Relaxed crystal structures

Cu16Al15AsTe16S16 (P1), no spin, relaxed in B3LYP:
{"group": "P1", "cell": {"a": 11.638, "b": 11.562, "c": 11.417, "alpha": 91.06, "beta": 89.68, "gamma": 89.99}, "sites": [["As", "1a", 0.3264, 0.2667, -0.0024], ["Cu", "1a", 0.0717, 0.0755, 0.0064], ["Cu", "1a", 0.5747, 0.0723, -0.0062], ["Cu", "1a", 0.0746, 0.5727, 0.0031], ["Cu", "1a", 0.5748, 0.5733, -0.0018], ["Cu", "1a", 0.2957, 0.049, 0.2553], ["Cu", "1a", 0.8001, 0.0497, 0.2498], ["Cu", "1a", 0.2961, 0.5488, 0.2504], ["Cu", "1a", 0.8003, 0.5502, 0.2496], ["Cu", "1a", 0.3232, 0.3229, 0.4998], ["Cu", "1a", 0.8234, 0.3268, 0.5024], ["Cu", "1a", 0.3237, 0.819, 0.4983], ["Cu", "1a", 0.8252, 0.8233, 0.5007], ["Cu", "1a", 0.0547, 0.2985, 0.7528], ["Cu", "1a", 0.5599, 0.3059, 0.7372], ["Cu", "1a", 0.0549, 0.8031, 0.7543], ["Cu", "1a", 0.5526, 0.7996, 0.7486], ["Al", "1a", 0.0826, 0.2994, 0.2601], ["Al", "1a", 0.5915, 0.2992, 0.2483], ["Al", "1a", 0.0912, 0.8003, 0.2508], ["Al", "1a", 0.5913, 0.8016, 0.247], ["Al", "1a", 0.8236, 0.2824, -0.0002], ["Al", "1a", 0.3234, 0.7857, -0.0003], ["Al", "1a", 0.8245, 0.7803, 0.0001], ["Al", "1a", 0.3508, 0.0494, 0.7439], ["Al", "1a", 0.8437, 0.0496, 0.7502], ["Al", "1a", 0.3462, 0.552, 0.7494], ["Al", "1a", 0.8438, 0.5515, 0.7505], ["Al", "1a", 0.0726, 0.0316, 0.502], ["Al", "1a", 0.5751, 0.0309, 0.4975], ["Al", "1a", 0.073, 0.5333, 0.5026], ["Al", "1a", 0.5744, 0.5331, 0.4974], ["Te", "1a", 0.4503, 0.175, 0.3745], ["Te", "1a", 0.943, 0.173, 0.3819], ["Te", "1a", 0.45, 0.6729, 0.3705], ["Te", "1a", 0.9497, 0.6743, 0.3756], ["Te", "1a", 0.4472, 0.4274, 0.1233], ["Te", "1a", 0.9489, 0.4251, 0.1264], ["Te", "1a", 0.4492, 0.9291, 0.125], ["Te", "1a", 0.9488, 0.9233, 0.1258], ["Te", "1a", 0.2036, 0.4261, 0.8764], ["Te", "1a", 0.7014, 0.4257, 0.8735], ["Te", "1a", 0.204, 0.9322, 0.8757], ["Te", "1a", 0.7026, 0.9222, 0.874], ["Te", "1a", 0.2021, 0.1739, 0.6249], ["Te", "1a", 0.7046, 0.1717, 0.6211], ["Te", "1a", 0.2006, 0.6747, 0.6283], ["Te", "1a", 0.7013, 0.6744, 0.624], ["S", "1a", 0.1826, 0.1762, 0.1471], ["S", "1a", 0.7, 0.1829, 0.1231], ["S", "1a", 0.2012, 0.685, 0.1248], ["S", "1a", 0.6999, 0.6824, 0.1242], ["S", "1a", 0.1887, 0.4246, 0.3782], ["S", "1a", 0.6911, 0.4237, 0.3735], ["S", "1a", 0.1899, 0.921, 0.3788], ["S", "1a", 0.692, 0.9221, 0.3735], ["S", "1a", 0.4517, 0.435, 0.622], ["S", "1a", 0.9524, 0.433, 0.6277], ["S", "1a", 0.4529, 0.9281, 0.6188], ["S", "1a", 0.9524, 0.9312, 0.6272], ["S", "1a", 0.4656, 0.1695, 0.8508], ["S", "1a", 0.9421, 0.174, 0.8762], ["S", "1a", 0.4424, 0.6762, 0.8756], ["S", "1a", 0.9444, 0.6737, 0.8761]]}

Cu15Al16RhTe16S16 (P1), no spin, relaxed in B3LYP:
{"group": "P1", "cell": {"a": 11.629, "b": 11.484, "c": 11.413, "alpha": 91.18, "beta": 88.7, "gamma": 89.76}, "sites": [["Al", "1a", 0.3243, 0.2885, -0.0009], ["Cu", "1a", 0.075, 0.0788, -0.0003], ["Cu", "1a", 0.5748, 0.0797, -0.0006], ["Cu", "1a", 0.0743, 0.5743, -0.0029], ["Cu", "1a", 0.5748, 0.5757, 0.0007], ["Cu", "1a", 0.3009, 0.0524, 0.2482], ["Cu", "1a", 0.8026, 0.056, 0.2496], ["Cu", "1a", 0.305, 0.5593, 0.256], ["Cu", "1a", 0.7992, 0.5529, 0.2499], ["Cu", "1a", 0.3248, 0.3271, 0.4994], ["Cu", "1a", 0.8239, 0.3291, 0.4991], ["Rh", "1a", 0.3233, 0.8805, 0.5008], ["Cu", "1a", 0.8244, 0.8273, 0.4984], ["Cu", "1a", 0.0539, 0.3012, 0.7469], ["Cu", "1a", 0.5509, 0.3055, 0.7481], ["Cu", "1a", 0.0507, 0.802, 0.751], ["Cu", "1a", 0.5581, 0.7967, 0.7582], ["Al", "1a", 0.0934, 0.3059, 0.2499], ["Al", "1a", 0.5915, 0.3042, 0.2499], ["Al", "1a", 0.087, 0.7976, 0.2412], ["Al", "1a", 0.5921, 0.8056, 0.2484], ["Al", "1a", 0.8248, 0.2859, -0.0014], ["Al", "1a", 0.3244, 0.7853, -0.0006], ["Al", "1a", 0.8234, 0.7852, -0.0014], ["Al", "1a", 0.3455, 0.0501, 0.7526], ["Al", "1a", 0.8426, 0.0548, 0.7476], ["Al", "1a", 0.3402, 0.5585, 0.7454], ["Al", "1a", 0.8439, 0.5524, 0.7481], ["Al", "1a", 0.0733, 0.0308, 0.4972], ["Al", "1a", 0.5756, 0.0325, 0.499], ["Al", "1a", 0.0771, 0.5398, 0.5008], ["Al", "1a", 0.5696, 0.5423, 0.4981], ["Te", "1a", 0.4503, 0.1751, 0.3748], ["Te", "1a", 0.952, 0.1785, 0.3748], ["Te", "1a", 0.4438, 0.695, 0.3814], ["Te", "1a", 0.9488, 0.6757, 0.3735], ["Te", "1a", 0.4499, 0.4301, 0.1272], ["Te", "1a", 0.9503, 0.428, 0.1243], ["Te", "1a", 0.4513, 0.9288, 0.1216], ["Te", "1a", 0.9491, 0.9281, 0.1216], ["Te", "1a", 0.2008, 0.4272, 0.8697], ["Te", "1a", 0.7008, 0.4273, 0.8736], ["Te", "1a", 0.2001, 0.9271, 0.8759], ["Te", "1a", 0.7021, 0.9293, 0.8755], ["Te", "1a", 0.2052, 0.1703, 0.621], ["Te", "1a", 0.7006, 0.1787, 0.6227], ["Te", "1a", 0.2034, 0.6886, 0.6198], ["Te", "1a", 0.7027, 0.6771, 0.6238], ["S", "1a", 0.202, 0.1876, 0.1238], ["S", "1a", 0.7019, 0.1867, 0.1244], ["S", "1a", 0.2019, 0.6819, 0.1214], ["S", "1a", 0.7008, 0.6855, 0.124], ["S", "1a", 0.1936, 0.4283, 0.3753], ["S", "1a", 0.6883, 0.4295, 0.3747], ["S", "1a", 0.1847, 0.9243, 0.3614], ["S", "1a", 0.6947, 0.9272, 0.3723], ["S", "1a", 0.4503, 0.4381, 0.6227], ["S", "1a", 0.9544, 0.4354, 0.6231], ["S", "1a", 0.4647, 0.931, 0.6354], ["S", "1a", 0.9509, 0.9341, 0.624], ["S", "1a", 0.4429, 0.1786, 0.8744], ["S", "1a", 0.9433, 0.1767, 0.8727], ["S", "1a", 0.4419, 0.6744, 0.8753], ["S", "1a", 0.9419, 0.6757, 0.8738]]}

Cu15Al16RhTe16S16 (P1), relaxed in B3LYP:
{"group": "P1", "cell": {"a": 11.664, "b": 11.596, "c": 11.379, "alpha": 91.05, "beta": 88.61, "gamma": 89.9}, "sites": [["Rh", "1a", 0.3232, 0.8448, 0.5015], ["Cu", "1a", 0.0752, 0.0767, -0.0013], ["Cu", "1a", 0.5744, 0.0773, 0], ["Cu", "1a", 0.0743, 0.5758, -0.002], ["Cu", "1a", 0.575, 0.5757, 0.0005], ["Cu", "1a", 0.3017, 0.0532, 0.2492], ["Cu", "1a", 0.8024, 0.0546, 0.2492], ["Cu", "1a", 0.3031, 0.5556, 0.2506], ["Cu", "1a", 0.8015, 0.5537, 0.2495], ["Cu", "1a", 0.3247, 0.3254, 0.4994], ["Cu", "1a", 0.8252, 0.3285, 0.4992], ["Cu", "1a", 0.8245, 0.8264, 0.4992], ["Cu", "1a", 0.0542, 0.3028, 0.7482], ["Cu", "1a", 0.5529, 0.3049, 0.7498], ["Cu", "1a", 0.0536, 0.8034, 0.7488], ["Cu", "1a", 0.5576, 0.7992, 0.7559], ["Al", "1a", 0.3243, 0.2876, -0.001], ["Al", "1a", 0.0925, 0.3049, 0.2482], ["Al", "1a", 0.5919, 0.3039, 0.2494], ["Al", "1a", 0.0877, 0.802, 0.2439], ["Al", "1a", 0.5916, 0.8048, 0.2495], ["Al", "1a", 0.8247, 0.2862, -0.0013], ["Al", "1a", 0.3242, 0.7858, -0.0011], ["Al", "1a", 0.8236, 0.7858, -0.0018], ["Al", "1a", 0.3451, 0.0537, 0.7502], ["Al", "1a", 0.8431, 0.0548, 0.7486], ["Al", "1a", 0.3426, 0.5552, 0.7476], ["Al", "1a", 0.8434, 0.5538, 0.7482], ["Al", "1a", 0.0722, 0.0356, 0.497], ["Al", "1a", 0.5775, 0.0364, 0.5005], ["Al", "1a", 0.0754, 0.5369, 0.4978], ["Al", "1a", 0.5732, 0.5374, 0.4989], ["Te", "1a", 0.4521, 0.1758, 0.3749], ["Te", "1a", 0.9508, 0.1792, 0.3734], ["Te", "1a", 0.4482, 0.681, 0.3768], ["Te", "1a", 0.9504, 0.6767, 0.3735], ["Te", "1a", 0.4505, 0.4273, 0.1252], ["Te", "1a", 0.9506, 0.4271, 0.1235], ["Te", "1a", 0.4506, 0.9267, 0.1235], ["Te", "1a", 0.9488, 0.9271, 0.1213], ["Te", "1a", 0.2017, 0.4278, 0.8723], ["Te", "1a", 0.7023, 0.428, 0.8742], ["Te", "1a", 0.2025, 0.9276, 0.874], ["Te", "1a", 0.7027, 0.929, 0.8753], ["Te", "1a", 0.202, 0.1734, 0.6226], ["Te", "1a", 0.7026, 0.179, 0.6241], ["Te", "1a", 0.2028, 0.6795, 0.621], ["Te", "1a", 0.7017, 0.676, 0.6238], ["S", "1a", 0.2019, 0.1875, 0.1236], ["S", "1a", 0.7017, 0.1873, 0.1242], ["S", "1a", 0.2011, 0.6856, 0.1227], ["S", "1a", 0.7009, 0.6869, 0.1245], ["S", "1a", 0.1919, 0.4264, 0.3735], ["S", "1a", 0.69, 0.4274, 0.3739], ["S", "1a", 0.1831, 0.9272, 0.3651], ["S", "1a", 0.6922, 0.9267, 0.3738], ["S", "1a", 0.4517, 0.4367, 0.6238], ["S", "1a", 0.9536, 0.4371, 0.6236], ["S", "1a", 0.4636, 0.9376, 0.634], ["S", "1a", 0.9513, 0.9365, 0.6237], ["S", "1a", 0.4418, 0.1783, 0.8748], ["S", "1a", 0.9422, 0.177, 0.8735], ["S", "1a", 0.4413, 0.6753, 0.8749], ["S", "1a", 0.9416, 0.6769, 0.8729]]}

TlCu12Al11Te12S12 (P1), relaxed in B3LYP:
{"group": "P1", "cell": {"a": 10.94, "b": 10.769, "c": 10.791, "alpha": 99.54, "beta": 73.56, "gamma": 106.99}, "sites": [["Tl", "1a", -0.0047, 0.0042, -0.0003], ["Al", "1a", 0.3328, 0.1657, 0.5036], ["Al", "1a", 0.667, 0.3333, 0.0005], ["Al", "1a", 0.0006, 0.4979, 0.4998], ["Al", "1a", 0.3327, 0.6673, -0.0003], ["Al", "1a", 0.6676, 0.8329, 0.4983], ["Al", "1a", 0.0021, 0.1432, 0.3655], ["Al", "1a", 0.3387, 0.314, 0.8562], ["Al", "1a", 0.6668, 0.4758, 0.3574], ["Al", "1a", 0.0025, 0.6388, 0.8507], ["Al", "1a", 0.3333, 0.8081, 0.3568], ["Al", "1a", 0.6608, 0.9757, 0.8542], ["Cu", "1a", 0.971, 0.7786, 0.2544], ["Cu", "1a", 0.3071, 0.9405, 0.745], ["Cu", "1a", 0.6389, 0.1136, 0.2526], ["Cu", "1a", 0.9728, 0.2777, 0.7515], ["Cu", "1a", 0.306, 0.4423, 0.2507], ["Cu", "1a", 0.6424, 0.6121, 0.7496], ["Cu", "1a", 0.3093, 0.0469, 0.1536], ["Cu", "1a", 0.6411, 0.213, 0.6474], ["Cu", "1a", 0.9738, 0.3878, 0.154], ["Cu", "1a", 0.3089, 0.5452, 0.6464], ["Cu", "1a", 0.6366, 0.707, 0.148], ["Cu", "1a", 0.9712, 0.8738, 0.642], ["Te", "1a", 0.0801, 0.2647, 0.9368], ["Te", "1a", 0.4068, 0.4055, 0.4362], ["Te", "1a", 0.742, 0.5735, 0.9351], ["Te", "1a", 0.074, 0.7362, 0.433], ["Te", "1a", 0.4017, 0.9083, 0.9363], ["Te", "1a", 0.7415, 0.0743, 0.4363], ["Te", "1a", 0.7161, 0.943, 0.0658], ["Te", "1a", 0.0731, 0.1146, 0.569], ["Te", "1a", 0.4073, 0.2825, 0.0613], ["Te", "1a", 0.7405, 0.4494, 0.5612], ["Te", "1a", 0.0732, 0.6212, 0.0598], ["Te", "1a", 0.4087, 0.7803, 0.5586], ["S", "1a", 0.0764, 0.9971, 0.2059], ["S", "1a", 0.4021, 0.1639, 0.6876], ["S", "1a", 0.7355, 0.3311, 0.186], ["S", "1a", 0.0697, 0.4924, 0.6821], ["S", "1a", 0.3987, 0.6613, 0.1852], ["S", "1a", 0.7336, 0.8307, 0.6846], ["S", "1a", 0.0743, 0.8486, 0.7975], ["S", "1a", 0.402, 0.029, 0.3246], ["S", "1a", 0.7346, 0.1957, 0.8206], ["S", "1a", 0.068, 0.3608, 0.3218], ["S", "1a", 0.405, 0.5328, 0.8192], ["S", "1a", 0.7346, 0.6948, 0.319]]}
